Relaxed point defects in Ni3Pd7 (C2/m)

Each is one defect in a periodic cell, named by the atoms that it adds and removes. Nearby atoms may have rearranged, and its site needn't be the most stable one. Unless it was free, the lattice is the bulk crystal's, which may come from another functional.

One Ni vacancy (Ni17Pd42, net moment 30.3 μB), relaxed in r2SCAN:
59
Lattice="5.6944 -5.7743 5.2838 11.3888 0 10.5675 -2.2835 0 10.5719" pbc="T T T"
Ni 0.017 0 0.029
Pd 3.035 -1.902 4.614
Ni 5.688 -1.926 5.28
Pd 1.477 0 5.865
Pd 4.18 -3.817 6.246
Pd 4.152 0 6.24
Pd 6.804 -3.879 7.015
Pd 6.806 0 6.994
Ni 2.528 -1.907 7.349
Pd 5.126 -1.922 7.924
Ni 7.73 -1.932 8.488
Ni 0.884 0 8.511
Pd 3.427 -3.84 8.852
Pd 3.441 0 8.86
Pd 6.049 -3.85 9.602
Pd 6.096 0 9.594
Pd 8.729 -3.873 9.898
Pd 1.92 -1.92 9.991
Pd 8.782 0 9.984
Ni 11.383 -3.849 10.564
Ni 4.563 -1.928 10.576
Pd 7.193 -1.941 11.171
Pd 0.37 0 11.248
Pd 3.029 -3.865 11.541
Pd 9.874 -1.958 11.53
Pd 3.058 0 11.537
Pd 5.667 -3.859 12.286
Pd 12.499 -1.896 12.299
Pd 5.691 0 12.288
Ni 8.222 -3.867 12.633
Ni 1.39 -1.941 12.645
Ni 8.245 0 12.636
Pd 10.82 -3.852 13.208
Pd 4 -1.928 13.215
Pd 10.795 0 13.206
Ni 13.425 -3.842 13.771
Ni 6.576 -1.942 13.783
Pd 2.304 -3.841 14.148
Pd 9.122 -1.934 14.136
Pd 2.279 0 14.127
Pd 4.935 -3.873 14.903
Pd 11.744 -1.924 14.886
Pd 4.909 0 14.883
Pd 7.599 0 15.229
Pd 7.615 -3.855 15.275
Ni 10.238 0 15.845
Ni 10.258 -3.846 15.859
Pd 12.888 -3.834 16.455
Pd 6.027 -1.923 16.456
Pd 8.723 -1.91 16.825
Pd 11.361 -1.916 17.569
Ni 7.085 -3.833 17.929
Ni 7.068 0 17.932
Pd 9.694 -3.847 18.499
Pd 9.668 0 18.506
Ni 12.27 -3.833 19.066
Pd 7.998 -1.933 19.432
Pd 10.629 -1.901 20.186
Pd 11.722 -3.851 21.74

One Pd vacancy (Ni18Pd41, net moment 30.9 μB), relaxed in r2SCAN:
59
Lattice="5.6944 -5.7743 5.2838 11.3888 0 10.5675 -2.2835 0 10.5719" pbc="T T T"
Ni 1.999 0 3.2
Pd 3.072 -1.92 4.644
Pd 1.483 0 5.879
Pd 4.159 0 6.246
Pd 4.167 -3.816 6.266
Pd 6.794 -3.84 6.968
Pd 6.805 0 6.959
Ni 2.51 -1.895 7.391
Pd 5.122 -1.907 7.927
Pd -1.695 0 7.936
Ni 7.743 -1.906 8.482
Ni 0.917 0 8.522
Pd 3.44 -3.817 8.876
Pd 3.455 0 8.941
Pd 6.084 -3.846 9.581
Pd 6.105 0 9.581
Pd 8.766 -3.854 9.928
Pd 8.784 0 10.026
Pd 1.971 -1.873 10.08
Ni 4.554 -1.912 10.581
Ni -2.24 0 10.599
Pd 7.182 -1.934 11.189
Pd 0.447 0 11.26
Pd 3.031 -3.873 11.543
Pd 9.861 -1.958 11.55
Pd 5.543 0 12.186
Pd 5.665 -3.846 12.276
Pd 12.488 -1.934 12.252
Ni 8.204 -3.879 12.675
Ni 1.364 -1.975 12.667
Ni 8.177 0 12.655
Pd 10.816 -3.868 13.211
Pd 3.953 -1.911 13.157
Pd 10.81 0 13.207
Ni 13.438 -3.868 13.766
Ni 6.581 -1.939 13.765
Pd 2.293 0 14.047
Pd 2.32 -3.857 14.161
Pd 9.134 -1.957 14.16
Pd 4.912 0 14.825
Pd 4.976 -3.868 14.881
Pd 11.779 -1.928 14.864
Pd 7.607 0 15.186
Pd 7.666 -3.901 15.364
Ni 3.41 -1.915 15.822
Ni 10.245 0 15.833
Ni 10.249 -3.863 15.864
Pd 6.044 -1.903 16.422
Pd 12.877 -3.841 16.473
Pd 8.726 -1.901 16.827
Pd 11.359 -1.928 17.559
Ni 7.071 0 17.938
Ni 7.058 -3.799 17.951
Pd 9.648 -3.863 18.441
Ni 12.276 -3.836 19.049
Pd 8.014 -1.917 19.445
Pd 10.671 -1.906 20.164
Ni 9.104 -3.859 21.106
Pd 11.738 -3.871 21.706
